Relaxed structures from a DFT study of the reaction Ge2H6(g) + H* → GeH3* + GeH4(g) (exchange with a surface group; the molecule's Ge atom gives one of its own H atoms to the leaving group, and takes the surface's) at a surface Si atom on H-covered Si(001)-2×1, strained by +3.0% in its plane

They can include metastable forms and reference structures, such as a clean host or a free molecule. Learned potentials proposed many of the starting structures, and made any amorphous part.

A slab (Ge2H54Si112), relaxed in r2SCAN+rVV10 with the first 64 atoms held:
168
Lattice="15.836 0 0 0 15.836 0 0 0 27.5" pbc="T T F"
H 1.98 0.826 6
H 5.939 0.826 6
H 9.898 0.826 6
H 13.857 0.826 6
H 1.98 3.134 6
H 5.939 3.134 6
H 9.898 3.134 6
H 13.857 3.134 6
H 1.98 4.785 6
H 5.939 4.785 6
H 9.898 4.785 6
H 13.857 4.785 6
H 1.98 7.093 6
H 5.939 7.093 6
H 9.898 7.093 6
H 13.857 7.093 6
H 1.98 8.743 6
H 5.939 8.743 6
H 9.898 8.743 6
H 13.857 8.743 6
H 1.98 11.052 6
H 5.939 11.052 6
H 9.898 11.052 6
H 13.857 11.052 6
H 1.98 12.703 6
H 5.939 12.703 6
H 9.898 12.703 6
H 13.857 12.703 6
H 1.98 15.011 6
H 5.939 15.011 6
H 9.898 15.011 6
H 13.857 15.011 6
Si 1.98 1.98 6.942
Si 5.939 1.98 6.942
Si 9.898 1.98 6.942
Si 13.857 1.98 6.942
Si 1.98 5.939 6.942
Si 5.939 5.939 6.942
Si 9.898 5.939 6.942
Si 13.857 5.939 6.942
Si 1.98 9.898 6.942
Si 5.939 9.898 6.942
Si 9.898 9.898 6.942
Si 13.857 9.898 6.942
Si 1.98 13.857 6.942
Si 5.939 13.857 6.942
Si 9.898 13.857 6.942
Si 13.857 13.857 6.942
Si 0 1.98 8.273
Si 3.959 1.98 8.273
Si 7.918 1.98 8.273
Si 11.877 1.98 8.273
Si 0 5.939 8.273
Si 3.959 5.939 8.273
Si 7.918 5.939 8.273
Si 11.877 5.939 8.273
Si 0 9.898 8.273
Si 3.959 9.898 8.273
Si 7.918 9.898 8.273
Si 11.877 9.898 8.273
Si 0 13.857 8.273
Si 3.959 13.857 8.273
Si 7.918 13.857 8.273
Si 11.877 13.857 8.273
Si 3.993 0 9.601
Si 7.884 0 9.601
Si 11.909 -0.001 9.599
Si 15.804 -0.001 9.599
Si 3.993 3.959 9.602
Si 7.884 3.959 9.602
Si 11.909 3.959 9.6
Si 15.804 3.959 9.6
Si 3.993 7.918 9.601
Si 7.884 7.918 9.601
Si 11.909 7.919 9.599
Si 15.804 7.919 9.599
Si 3.992 11.877 9.601
Si 7.884 11.877 9.601
Si 11.909 11.877 9.6
Si 15.804 11.877 9.6
Si 1.98 -0.001 10.834
Si 9.897 -0.001 10.834
Si 1.98 3.959 10.836
Si 9.897 3.959 10.836
Si 1.98 7.919 10.834
Si 9.897 7.919 10.834
Si 1.98 11.877 10.835
Si 9.897 11.877 10.835
Si 5.938 0.002 11.026
Si 5.938 3.959 11.025
Si 13.857 3.959 11.018
Si 5.939 7.916 11.026
Si 13.857 7.921 11.016
Si 5.938 11.877 11.024
Si 13.856 11.877 11.02
Si 13.856 15.832 11.015
Si 1.98 1.978 12.112
Si 9.897 1.978 12.112
Si 1.98 5.94 12.112
Si 9.898 5.94 12.112
Si 1.98 9.897 12.113
Si 9.897 9.898 12.113
Si 1.98 13.857 12.113
Si 9.897 13.857 12.113
Si 5.938 1.982 12.408
Si 13.856 1.974 12.39
Si 5.938 5.936 12.408
Si 13.857 5.944 12.39
Si 5.939 9.897 12.403
Si 13.856 9.898 12.398
Si 5.938 13.857 12.403
Si 13.857 13.856 12.398
Si 0.123 1.974 13.586
Si 3.826 1.978 13.602
Si 8.051 1.978 13.602
Si 11.754 1.974 13.586
Si 0.123 5.944 13.587
Si 3.826 5.939 13.602
Si 8.051 5.94 13.601
Si 11.754 5.944 13.586
Si 0.129 9.898 13.594
Si 3.828 9.897 13.597
Si 8.049 9.897 13.597
Si 11.748 9.898 13.594
Si 0.129 13.856 13.594
Si 3.828 13.857 13.598
Si 8.049 13.857 13.598
Si 11.748 13.856 13.594
Si 0.764 0 14.769
Si 3.186 -0.001 14.775
Si 8.691 -0.001 14.775
Si 11.113 0 14.77
Si 0.744 3.959 14.754
Si 3.158 3.959 14.757
Si 8.72 3.959 14.756
Si 11.133 3.959 14.754
Si 0.765 7.918 14.769
Si 3.187 7.919 14.775
Si 8.691 7.919 14.775
Si 11.112 7.918 14.769
Si 0.767 11.877 14.77
Si 3.189 11.877 14.771
Si 8.688 11.877 14.771
Si 11.11 11.877 14.77
H 5.933 5.692 16.006
H 5.935 2.22 16.056
H 0.267 0.002 16.178
H 11.609 0.002 16.179
H 0.259 3.959 16.167
H 3.597 3.958 16.184
H 8.28 3.96 16.183
H 11.618 3.959 16.167
H 0.268 7.916 16.178
H 3.677 7.922 16.186
H 8.2 7.921 16.186
H 11.608 7.916 16.179
H 0.273 11.877 16.18
H 3.68 11.877 16.182
H 8.197 11.877 16.182
H 11.604 11.877 16.18
H 3.676 15.834 16.187
H 8.201 15.833 16.187
Ge 5.939 5.183 17.448
Ge 5.95 2.773 17.483
H 4.697 5.73 18.145
H 7.18 5.741 18.138
H 4.719 2.237 18.209
H 7.202 2.248 18.178

A slab (Ge2H54Si112), relaxed in r2SCAN+rVV10 with the first 64 atoms held:
168
Lattice="15.836 0 0 0 15.836 0 0 0 27.5" pbc="T T F"
H 1.98 0.826 6
H 5.939 0.826 6
H 9.898 0.826 6
H 13.857 0.826 6
H 1.98 3.134 6
H 5.939 3.134 6
H 9.898 3.134 6
H 13.857 3.134 6
H 1.98 4.785 6
H 5.939 4.785 6
H 9.898 4.785 6
H 13.857 4.785 6
H 1.98 7.093 6
H 5.939 7.093 6
H 9.898 7.093 6
H 13.857 7.093 6
H 1.98 8.743 6
H 5.939 8.743 6
H 9.898 8.743 6
H 13.857 8.743 6
H 1.98 11.052 6
H 5.939 11.052 6
H 9.898 11.052 6
H 13.857 11.052 6
H 1.98 12.703 6
H 5.939 12.703 6
H 9.898 12.703 6
H 13.857 12.703 6
H 1.98 15.011 6
H 5.939 15.011 6
H 9.898 15.011 6
H 13.857 15.011 6
Si 1.98 1.98 6.942
Si 5.939 1.98 6.942
Si 9.898 1.98 6.942
Si 13.857 1.98 6.942
Si 1.98 5.939 6.942
Si 5.939 5.939 6.942
Si 9.898 5.939 6.942
Si 13.857 5.939 6.942
Si 1.98 9.898 6.942
Si 5.939 9.898 6.942
Si 9.898 9.898 6.942
Si 13.857 9.898 6.942
Si 1.98 13.857 6.942
Si 5.939 13.857 6.942
Si 9.898 13.857 6.942
Si 13.857 13.857 6.942
Si 0 1.98 8.273
Si 3.959 1.98 8.273
Si 7.918 1.98 8.273
Si 11.877 1.98 8.273
Si 0 5.939 8.273
Si 3.959 5.939 8.273
Si 7.918 5.939 8.273
Si 11.877 5.939 8.273
Si 0 9.898 8.273
Si 3.959 9.898 8.273
Si 7.918 9.898 8.273
Si 11.877 9.898 8.273
Si 0 13.857 8.273
Si 3.959 13.857 8.273
Si 7.918 13.857 8.273
Si 11.877 13.857 8.273
Si 3.992 0 9.6
Si 7.885 0 9.6
Si 11.911 0.001 9.599
Si 15.804 0 9.6
Si 3.991 3.959 9.6
Si 7.885 3.959 9.6
Si 11.911 3.958 9.599
Si 15.803 3.959 9.6
Si 3.992 7.919 9.601
Si 7.885 7.919 9.601
Si 11.909 7.919 9.601
Si 15.803 7.918 9.601
Si 3.992 11.877 9.601
Si 7.885 11.877 9.601
Si 11.91 11.876 9.601
Si 15.803 11.877 9.601
Si 1.98 0 10.835
Si 9.899 0.002 10.831
Si 1.979 3.959 10.835
Si 9.899 3.957 10.831
Si 1.98 7.918 10.836
Si 9.897 7.92 10.836
Si 1.98 11.876 10.836
Si 9.897 11.875 10.836
Si 5.937 0 11.02
Si 13.857 0.001 11.02
Si 5.937 3.958 11.02
Si 13.857 3.959 11.021
Si 5.938 7.92 11.023
Si 13.856 7.918 11.021
Si 5.938 11.876 11.023
Si 13.856 11.876 11.022
Si 1.979 1.979 12.113
Si 9.898 1.98 12.111
Si 1.979 5.938 12.113
Si 9.901 5.936 12.107
Si 1.981 9.897 12.116
Si 9.895 9.897 12.12
Si 1.98 13.856 12.113
Si 9.901 13.859 12.107
Si 5.938 1.979 12.399
Si 13.857 1.98 12.399
Si 5.936 5.938 12.396
Si 13.857 5.938 12.4
Si 5.938 9.899 12.407
Si 13.855 9.896 12.401
Si 5.936 13.857 12.398
Si 13.857 13.858 12.397
Si 0.13 1.979 13.595
Si 3.829 1.979 13.596
Si 8.048 1.98 13.594
Si 11.747 1.98 13.594
Si 0.129 5.938 13.595
Si 3.829 5.938 13.596
Si 8.048 5.933 13.581
Si 11.747 5.938 13.595
Si 0.128 9.896 13.595
Si 3.829 9.897 13.604
Si 8.045 9.899 13.608
Si 11.747 9.896 13.6
Si 0.128 13.858 13.594
Si 3.829 13.856 13.598
Si 8.049 13.862 13.584
Si 11.749 13.859 13.592
Si 0.768 0 14.77
Si 3.189 0 14.771
Si 8.687 0 14.767
Si 11.109 0 14.769
Si 0.768 3.959 14.77
Si 3.19 3.959 14.77
Si 8.686 3.96 14.766
Si 11.107 3.959 14.769
Si 0.767 7.917 14.771
Si 3.189 7.916 14.774
Si 8.684 7.906 14.761
Si 11.105 7.915 14.774
Si 0.762 11.877 14.768
Si 3.182 11.878 14.772
Si 8.695 11.89 14.76
Si 11.114 11.88 14.769
H 6.045 9.869 16.117
H 0.274 -0.001 16.18
H 3.681 0.001 16.182
H 11.601 -0.001 16.179
H 0.276 3.958 16.18
H 3.682 3.959 16.181
H 8.191 3.965 16.176
H 11.599 3.96 16.18
H 0.275 7.917 16.181
H 3.678 7.911 16.186
H 8.175 7.862 16.163
H 11.592 7.912 16.187
H 0.27 11.878 16.178
H 3.658 11.882 16.188
H 8.212 11.935 16.171
H 11.6 11.885 16.181
H 8.192 15.831 16.177
H 9.427 9.941 17.554
Ge 6.161 10.288 17.583
H 5.986 11.801 17.66
H 5.021 9.629 18.355
Ge 8.282 9.652 18.52
H 8.298 8.164 18.853
H 8.525 10.441 19.804

A slab (Ge2H54Si112), relaxed in r2SCAN+rVV10 with the first 64 atoms held:
168
Lattice="15.836 0 0 0 15.836 0 0 0 27.5" pbc="T T F"
H 1.98 0.826 6
H 5.939 0.826 6
H 9.898 0.826 6
H 13.857 0.826 6
H 1.98 3.134 6
H 5.939 3.134 6
H 9.898 3.134 6
H 13.857 3.134 6
H 1.98 4.785 6
H 5.939 4.785 6
H 9.898 4.785 6
H 13.857 4.785 6
H 1.98 7.093 6
H 5.939 7.093 6
H 9.898 7.093 6
H 13.857 7.093 6
H 1.98 8.743 6
H 5.939 8.743 6
H 9.898 8.743 6
H 13.857 8.743 6
H 1.98 11.052 6
H 5.939 11.052 6
H 9.898 11.052 6
H 13.857 11.052 6
H 1.98 12.703 6
H 5.939 12.703 6
H 9.898 12.703 6
H 13.857 12.703 6
H 1.98 15.011 6
H 5.939 15.011 6
H 9.898 15.011 6
H 13.857 15.011 6
Si 1.98 1.98 6.942
Si 5.939 1.98 6.942
Si 9.898 1.98 6.942
Si 13.857 1.98 6.942
Si 1.98 5.939 6.942
Si 5.939 5.939 6.942
Si 9.898 5.939 6.942
Si 13.857 5.939 6.942
Si 1.98 9.898 6.942
Si 5.939 9.898 6.942
Si 9.898 9.898 6.942
Si 13.857 9.898 6.942
Si 1.98 13.857 6.942
Si 5.939 13.857 6.942
Si 9.898 13.857 6.942
Si 13.857 13.857 6.942
Si 0 1.98 8.273
Si 3.959 1.98 8.273
Si 7.918 1.98 8.273
Si 11.877 1.98 8.273
Si 0 5.939 8.273
Si 3.959 5.939 8.273
Si 7.918 5.939 8.273
Si 11.877 5.939 8.273
Si 0 9.898 8.273
Si 3.959 9.898 8.273
Si 7.918 9.898 8.273
Si 11.877 9.898 8.273
Si 0 13.857 8.273
Si 3.959 13.857 8.273
Si 7.918 13.857 8.273
Si 11.877 13.857 8.273
Si 3.991 0 9.6
Si 7.885 0 9.6
Si 11.912 0.001 9.599
Si 15.803 0 9.601
Si 3.991 3.959 9.6
Si 7.885 3.959 9.6
Si 11.912 3.958 9.598
Si 15.804 3.959 9.6
Si 3.992 7.919 9.601
Si 7.885 7.919 9.602
Si 11.909 7.919 9.602
Si 15.803 7.919 9.602
Si 3.992 11.876 9.601
Si 7.885 11.876 9.602
Si 11.909 11.876 9.601
Si 15.803 11.877 9.601
Si 1.979 0 10.835
Si 9.899 0.002 10.831
Si 1.98 3.959 10.835
Si 9.9 3.956 10.83
Si 1.98 7.919 10.837
Si 9.897 7.92 10.837
Si 1.98 11.876 10.836
Si 9.897 11.875 10.837
Si 5.937 0.001 11.019
Si 13.857 0 11.021
Si 5.937 3.958 11.02
Si 13.857 3.958 11.02
Si 5.938 7.92 11.023
Si 13.856 7.919 11.023
Si 5.938 11.875 11.024
Si 13.856 11.877 11.022
Si 1.98 1.98 12.113
Si 9.898 1.979 12.111
Si 1.98 5.939 12.114
Si 9.901 5.935 12.105
Si 1.981 9.898 12.116
Si 9.894 9.898 12.123
Si 1.98 13.856 12.114
Si 9.901 13.859 12.106
Si 5.938 1.979 12.399
Si 13.857 1.979 12.399
Si 5.936 5.937 12.397
Si 13.857 5.937 12.398
Si 5.938 9.897 12.408
Si 13.854 9.899 12.402
Si 5.936 13.858 12.396
Si 13.857 13.857 12.4
Si 0.13 1.979 13.595
Si 3.829 1.98 13.596
Si 8.048 1.979 13.594
Si 11.747 1.979 13.594
Si 0.129 5.938 13.595
Si 3.829 5.939 13.598
Si 8.049 5.931 13.58
Si 11.749 5.936 13.592
Si 0.128 9.899 13.596
Si 3.829 9.898 13.604
Si 8.044 9.897 13.614
Si 11.746 9.899 13.603
Si 0.129 13.857 13.595
Si 3.829 13.856 13.597
Si 8.048 13.863 13.58
Si 11.747 13.857 13.594
Si 0.768 0 14.77
Si 3.19 0 14.771
Si 8.687 -0.001 14.767
Si 11.108 0 14.769
Si 0.768 3.959 14.771
Si 3.19 3.959 14.772
Si 8.686 3.959 14.766
Si 11.108 3.958 14.769
Si 0.764 7.918 14.769
Si 3.184 7.918 14.773
Si 8.692 7.9 14.759
Si 11.112 7.913 14.771
Si 0.768 11.878 14.771
Si 3.19 11.879 14.775
Si 8.685 11.892 14.763
Si 11.106 11.882 14.776
H 6.11 9.961 16.109
H 0.276 0 16.181
H 3.681 0.001 16.182
H 11.599 0 16.18
H 0.276 3.958 16.181
H 3.682 3.958 16.183
H 8.192 3.965 16.176
H 11.599 3.96 16.18
H 8.201 7.84 16.167
H 0.272 7.917 16.179
H 3.663 7.916 16.188
H 11.597 7.907 16.184
H 0.276 11.878 16.182
H 3.678 11.884 16.187
H 8.176 11.947 16.166
H 11.593 11.888 16.188
H 8.192 15.829 16.176
H 9.522 9.863 17.339
Ge 6.249 9.575 17.583
H 5.94 8.088 17.715
Ge 8.459 10.034 18.421
H 5.207 10.359 18.377
H 8.55 11.458 18.958
H 8.776 9.063 19.556

A slab (GeH50Si112), relaxed in r2SCAN+rVV10 with the first 64 atoms held:
163
Lattice="15.836 0 0 0 15.836 0 0 0 27.5" pbc="T T F"
H 1.98 0.826 6
H 5.939 0.826 6
H 9.898 0.826 6
H 13.857 0.826 6
H 1.98 3.134 6
H 5.939 3.134 6
H 9.898 3.134 6
H 13.857 3.134 6
H 1.98 4.785 6
H 5.939 4.785 6
H 9.898 4.785 6
H 13.857 4.785 6
H 1.98 7.093 6
H 5.939 7.093 6
H 9.898 7.093 6
H 13.857 7.093 6
H 1.98 8.743 6
H 5.939 8.743 6
H 9.898 8.743 6
H 13.857 8.743 6
H 1.98 11.052 6
H 5.939 11.052 6
H 9.898 11.052 6
H 13.857 11.052 6
H 1.98 12.703 6
H 5.939 12.703 6
H 9.898 12.703 6
H 13.857 12.703 6
H 1.98 15.011 6
H 5.939 15.011 6
H 9.898 15.011 6
H 13.857 15.011 6
Si 1.98 1.98 6.942
Si 5.939 1.98 6.942
Si 9.898 1.98 6.942
Si 13.857 1.98 6.942
Si 1.98 5.939 6.942
Si 5.939 5.939 6.942
Si 9.898 5.939 6.942
Si 13.857 5.939 6.942
Si 1.98 9.898 6.942
Si 5.939 9.898 6.942
Si 9.898 9.898 6.942
Si 13.857 9.898 6.942
Si 1.98 13.857 6.942
Si 5.939 13.857 6.942
Si 9.898 13.857 6.942
Si 13.857 13.857 6.942
Si 0 1.98 8.273
Si 3.959 1.98 8.273
Si 7.918 1.98 8.273
Si 11.877 1.98 8.273
Si 0 5.939 8.273
Si 3.959 5.939 8.273
Si 7.918 5.939 8.273
Si 11.877 5.939 8.273
Si 0 9.898 8.273
Si 3.959 9.898 8.273
Si 7.918 9.898 8.273
Si 11.877 9.898 8.273
Si 0 13.857 8.273
Si 3.959 13.857 8.273
Si 7.918 13.857 8.273
Si 11.877 13.857 8.273
Si 3.992 0 9.601
Si 7.885 0 9.601
Si 11.91 0 9.601
Si 15.803 0 9.601
Si 3.992 3.959 9.6
Si 7.885 3.959 9.6
Si 11.911 3.958 9.599
Si 15.803 3.959 9.601
Si 3.991 7.918 9.6
Si 7.885 7.918 9.6
Si 11.91 7.918 9.6
Si 15.803 7.918 9.601
Si 3.992 11.877 9.601
Si 7.885 11.877 9.601
Si 11.91 11.877 9.6
Si 15.803 11.877 9.601
Si 1.979 0 10.835
Si 9.897 0 10.835
Si 1.98 3.959 10.835
Si 9.899 3.957 10.832
Si 1.979 7.918 10.836
Si 9.897 7.918 10.835
Si 1.979 11.877 10.835
Si 9.898 11.878 10.834
Si 5.938 0 11.021
Si 13.856 0 11.022
Si 5.938 3.959 11.021
Si 13.856 3.959 11.022
Si 5.938 7.918 11.021
Si 13.856 7.918 11.022
Si 5.938 11.877 11.021
Si 13.856 11.877 11.021
Si 1.979 1.98 12.113
Si 9.897 1.979 12.113
Si 1.98 5.939 12.114
Si 9.9 5.936 12.108
Si 1.979 9.897 12.114
Si 9.898 9.899 12.111
Si 1.979 13.856 12.113
Si 9.897 13.857 12.113
Si 5.938 1.98 12.4
Si 13.856 1.98 12.401
Si 5.937 5.939 12.399
Si 13.856 5.938 12.401
Si 5.936 9.897 12.4
Si 13.856 9.898 12.4
Si 5.938 13.857 12.4
Si 13.855 13.856 12.401
Si 0.13 1.98 13.596
Si 3.829 1.98 13.596
Si 8.047 1.98 13.595
Si 11.746 1.98 13.597
Si 0.129 5.938 13.596
Si 3.83 5.939 13.598
Si 8.05 5.938 13.585
Si 11.746 5.937 13.595
Si 0.129 9.898 13.596
Si 3.829 9.897 13.598
Si 8.047 9.897 13.591
Si 11.745 9.9 13.596
Si 0.129 13.857 13.596
Si 3.829 13.857 13.596
Si 8.047 13.856 13.595
Si 11.746 13.857 13.597
Si 0.769 0 14.771
Si 3.19 0 14.771
Si 8.685 0 14.77
Si 11.107 0 14.771
Si 0.769 3.959 14.771
Si 3.191 3.959 14.772
Si 8.683 3.961 14.769
Si 11.105 3.959 14.772
Si 0.767 7.918 14.77
Si 3.188 7.918 14.773
Si 8.682 7.916 14.768
Si 11.103 7.919 14.767
Si 0.768 11.877 14.771
Si 3.19 11.878 14.772
Si 8.683 11.877 14.77
Si 11.105 11.877 14.772
H 0.276 0 16.181
H 3.683 0 16.181
H 8.192 0 16.18
H 11.598 0 16.182
H 0.276 3.959 16.182
H 3.683 3.959 16.183
H 8.188 3.962 16.179
H 11.596 3.961 16.183
H 0.274 7.918 16.18
H 3.672 7.919 16.186
H 11.589 7.918 16.18
H 0.275 11.877 16.181
H 3.682 11.879 16.182
H 8.189 11.88 16.18
H 11.597 11.876 16.183
H 6.355 7.651 16.99
Ge 7.867 7.87 16.998
H 8.16 9.183 17.72
H 8.514 6.732 17.783
